Relaxed structures from a DFT study of these cases:
- In in place of one Co atom 0.2 Å below the Al/Co-terminated CoAl(110) surface
- In in place of one Co atom 2.1 Å below the Al/Co-terminated CoAl(110) surface
- In in place of one Co atom 4.1 Å below the Al/Co-terminated CoAl(110) surface

They can include metastable forms, forms that only their symmetry keeps from distorting, and reference structures, such as a clean host or a free molecule. Many lattices were held, and may come from another functional. Learned potentials proposed many of the starting structures, and made any amorphous part.

A slab (36 Al, 35 Co and 1 In atoms), relaxed in rev-vdW-DF2 with the first 24 atoms held:
72
Lattice="8.509 0 0 -2.8363 8.0223 0 0 0 23.5" pbc="T T F"
Al 0 0 5.5
Co 6.145 0.669 5.5
Al 3.782 1.337 5.5
Co 1.418 2.006 5.5
Al -0.945 2.674 5.5
Co 5.2 3.343 5.5
Al 2.836 4.011 5.5
Co 0.473 4.68 5.5
Al -1.891 5.348 5.5
Co 4.255 6.017 5.5
Al 1.891 6.685 5.5
Co -0.473 7.354 5.5
Co 4.255 0 7.506
Al 1.891 0.669 7.506
Co -0.473 1.337 7.506
Al 5.673 2.006 7.506
Co 3.309 2.674 7.506
Al 0.945 3.343 7.506
Co -1.418 4.011 7.506
Al 4.727 4.68 7.506
Co 2.364 5.348 7.506
Al 0 6.017 7.506
Co -2.364 6.685 7.506
Al 3.782 7.354 7.506
Al 0 0 9.511
Co 6.146 0.669 9.513
Al 3.78 1.337 9.5
Co 1.414 2.004 9.51
Al -0.946 2.674 9.513
Co 5.201 3.343 9.515
Al 2.836 4.011 9.5
Co 0.471 4.679 9.515
Al -1.891 5.348 9.513
Co 4.258 6.019 9.51
Al 1.892 6.685 9.5
Co -0.474 7.354 9.513
Co 4.254 0 11.499
Al 1.881 0.666 11.523
Co -0.471 1.336 11.527
Al 5.675 2.009 11.519
Co 3.301 2.672 11.497
Al 0.941 3.343 11.52
Co -1.418 4.011 11.535
Al 4.731 4.681 11.52
Co 2.372 5.351 11.497
Al -0.003 6.014 11.519
Co 6.144 6.687 11.527
Al 3.792 7.357 11.523
Co 6.161 0.686 13.507
Al 3.768 1.322 13.498
Co 1.405 2.009 13.514
Co 5.201 3.34 13.508
Al 2.836 4.011 13.508
Co 0.472 4.683 13.508
Co 4.268 6.014 13.514
Al 1.905 6.701 13.498
Co -0.489 7.338 13.506
Al 0 0 13.589
Al -0.947 2.694 13.566
Al 6.62 5.329 13.566
Co 4.255 0.001 15.419
Co 3.349 2.638 15.416
Co 2.324 5.385 15.416
Co -0.49 1.422 15.512
Co 6.163 6.601 15.512
Al 5.614 1.915 15.589
Al 1.087 3.33 15.593
Al 4.584 4.694 15.592
Al 0.059 6.11 15.588
Al 1.886 0.661 15.656
Al 3.787 7.363 15.655
In -1.418 4.016 16.689

A slab (36 Al, 35 Co and 1 In atoms), relaxed in rev-vdW-DF2 with the first 24 atoms held:
72
Lattice="8.509 0 0 -2.8363 8.0223 0 0 0 23.5" pbc="T T F"
Al 0 0 5.5
Co 6.145 0.669 5.5
Al 3.782 1.337 5.5
Co 1.418 2.006 5.5
Al -0.945 2.674 5.5
Co 5.2 3.343 5.5
Al 2.836 4.011 5.5
Co 0.473 4.68 5.5
Al -1.891 5.348 5.5
Co 4.255 6.017 5.5
Al 1.891 6.685 5.5
Co -0.473 7.354 5.5
Co 4.255 0 7.506
Al 1.891 0.669 7.506
Co -0.473 1.337 7.506
Al 5.673 2.006 7.506
Co 3.309 2.674 7.506
Al 0.945 3.343 7.506
Co -1.418 4.011 7.506
Al 4.727 4.68 7.506
Co 2.364 5.348 7.506
Al 0 6.017 7.506
Co -2.364 6.685 7.506
Al 3.782 7.354 7.506
Al 0.006 -0.001 9.51
Co 6.14 0.684 9.499
Al 3.78 1.336 9.509
Co 1.418 2.006 9.519
Al -0.944 2.675 9.509
Co 5.206 3.327 9.499
Al 2.831 4.012 9.51
Co 0.464 4.678 9.512
Al -1.888 5.352 9.509
Co 4.254 6.017 9.522
Al 1.888 6.682 9.509
Co -0.464 7.356 9.512
Co 4.251 0.004 11.528
Al 1.893 0.671 11.521
Co 8.032 1.34 11.525
Co 3.314 2.671 11.525
Al 0.943 3.341 11.521
Co -1.414 4.007 11.528
Al 4.748 4.628 11.452
Co 2.379 5.353 11.549
Al 0 6.017 11.521
Co 6.13 6.681 11.549
Al 3.761 7.406 11.452
Al 5.673 2.006 11.559
Co 6.156 0.622 13.532
Co 1.418 2.006 13.522
Co 5.189 3.39 13.532
Co 0.511 4.654 13.524
Co -0.51 7.381 13.524
Al 0.077 0.126 13.565
Al 3.797 1.345 13.574
Al 7.548 2.668 13.574
Al 2.76 3.886 13.565
Al -1.726 5.315 13.566
Al 1.726 6.719 13.566
In 4.255 6.017 13.793
Co 8.023 1.325 15.508
Co 3.322 2.688 15.508
Co 7.082 4.015 15.502
Co 2.394 5.357 15.51
Co 6.115 6.678 15.51
Co 1.428 8.02 15.502
Al 1.9 0.674 15.698
Al 5.673 2.007 15.697
Al 0.937 3.339 15.697
Al 0 6.017 15.696
Al 4.765 4.582 16.136
Al 3.744 7.454 16.135

A slab (36 Al, 35 Co and 1 In atoms), relaxed in rev-vdW-DF2 with the first 24 atoms held:
72
Lattice="8.509 0 0 -2.8363 8.0223 0 0 0 23.5" pbc="T T F"
Al 0 0 5.5
Co 6.145 0.669 5.5
Al 3.782 1.337 5.5
Co 1.418 2.006 5.5
Al -0.945 2.674 5.5
Co 5.2 3.343 5.5
Al 2.836 4.011 5.5
Co 0.473 4.68 5.5
Al -1.891 5.348 5.5
Co 4.255 6.017 5.5
Al 1.891 6.685 5.5
Co -0.473 7.354 5.5
Co 4.255 0 7.506
Al 1.891 0.669 7.506
Co -0.473 1.337 7.506
Al 5.673 2.006 7.506
Co 3.309 2.674 7.506
Al 0.945 3.343 7.506
Co -1.418 4.011 7.506
Al 4.727 4.68 7.506
Co 2.364 5.348 7.506
Al 0 6.017 7.506
Co -2.364 6.685 7.506
Al 3.782 7.354 7.506
Al 0.003 0.001 9.501
Co 6.148 0.662 9.519
Al 3.787 1.338 9.514
Co 1.42 2.005 9.514
Al 7.559 2.67 9.511
Co 5.197 3.346 9.519
Al 2.835 4.01 9.503
Co 0.459 4.673 9.497
Al -1.891 5.349 9.499
Co 4.254 6.018 9.525
Al 1.89 6.686 9.502
Co -0.459 7.361 9.502
Al 1.905 0.673 11.523
Co 8.034 1.316 11.518
Al 5.673 1.996 11.522
Co 3.316 2.693 11.524
Al 0.936 3.344 11.513
Co 7.07 4.019 11.512
Co 2.341 5.343 11.482
Al 0.004 6.014 11.514
Co -2.337 6.698 11.482
Co 1.434 8.008 11.529
Al 4.713 4.718 11.555
Al 3.792 7.316 11.566
Co 6.127 0.678 13.511
Al 3.776 1.333 13.531
Co 1.43 2.02 13.493
Al -0.931 2.685 13.499
Co 5.191 3.329 13.496
Al 2.858 4.073 13.519
Co 0.482 4.688 13.496
Al 6.571 5.369 13.506
Co -0.46 7.344 13.502
Al 5.639 7.961 13.528
Al 1.951 6.657 13.555
Co -0.466 1.342 15.397
Co -1.419 4.045 15.402
Co 4.219 0.005 15.51
Al 1.835 0.666 15.517
Al 5.735 2.056 15.549
Co 3.307 2.718 15.478
Co 2.317 5.275 15.508
Co -2.298 6.662 15.474
Al 0.906 3.313 15.639
Al 4.746 4.674 15.627
Al 0.006 6.005 15.623
In 3.796 7.33 16.111
Al 3.748 1.397 17.316

A slab (36 Al, 35 Co and 1 In atoms), relaxed in rev-vdW-DF2 with the first 24 atoms held:
72
Lattice="8.509 0 0 -2.8363 8.0223 0 0 0 23.5" pbc="T T F"
Al 0 0 5.5
Co 6.145 0.669 5.5
Al 3.782 1.337 5.5
Co 1.418 2.006 5.5
Al -0.945 2.674 5.5
Co 5.2 3.343 5.5
Al 2.836 4.011 5.5
Co 0.473 4.68 5.5
Al -1.891 5.348 5.5
Co 4.255 6.017 5.5
Al 1.891 6.685 5.5
Co -0.473 7.354 5.5
Co 4.255 0 7.506
Al 1.891 0.669 7.506
Co -0.473 1.337 7.506
Al 5.673 2.006 7.506
Co 3.309 2.674 7.506
Al 0.945 3.343 7.506
Co -1.418 4.011 7.506
Al 4.727 4.68 7.506
Co 2.364 5.348 7.506
Al 0 6.017 7.506
Co -2.364 6.685 7.506
Al 3.782 7.354 7.506
Al 3.754 1.409 9.415
Al 1.918 6.613 9.415
Al 0 0 9.511
Co 1.409 2.011 9.537
Al 7.561 2.673 9.512
Co 5.197 3.35 9.535
Al 2.836 4.011 9.548
Co 0.476 4.671 9.535
Al -1.888 5.349 9.512
Co 4.263 6.011 9.537
Co 6.129 0.663 9.556
Co -0.457 7.359 9.556
In 4.255 -0.001 11.619
Al 1.727 0.717 11.573
Co 7.99 1.357 11.553
Al 5.738 2.138 11.573
Co 3.315 2.638 11.572
Al 0.956 3.346 11.576
Co -1.418 4.011 11.551
Al 4.716 4.676 11.575
Co 2.358 5.384 11.572
Al -0.066 5.883 11.573
Co -2.317 6.665 11.553
Al 3.945 7.304 11.573
Co 6.123 0.659 13.553
Co 1.406 2.013 13.581
Al 7.558 2.668 13.612
Co 5.198 3.356 13.582
Al 2.836 4.01 13.624
Co 0.475 4.665 13.583
Al -1.885 5.352 13.611
Co 4.266 6.008 13.581
Co -0.451 7.362 13.553
Al -2.837 8.021 13.613
Al 3.746 1.436 13.794
Al 1.927 6.585 13.794
Co 8.036 1.328 15.528
Co -1.418 4.01 15.516
Co -2.363 6.692 15.528
Co 4.255 -0.001 15.585
Co 3.283 2.74 15.627
Co 2.39 5.28 15.627
Al 1.887 0.674 15.759
Al 5.677 2.013 15.759
Al 0.913 3.33 15.763
Al 4.76 4.69 15.763
Al -0.003 6.007 15.759
Al 3.786 7.347 15.759
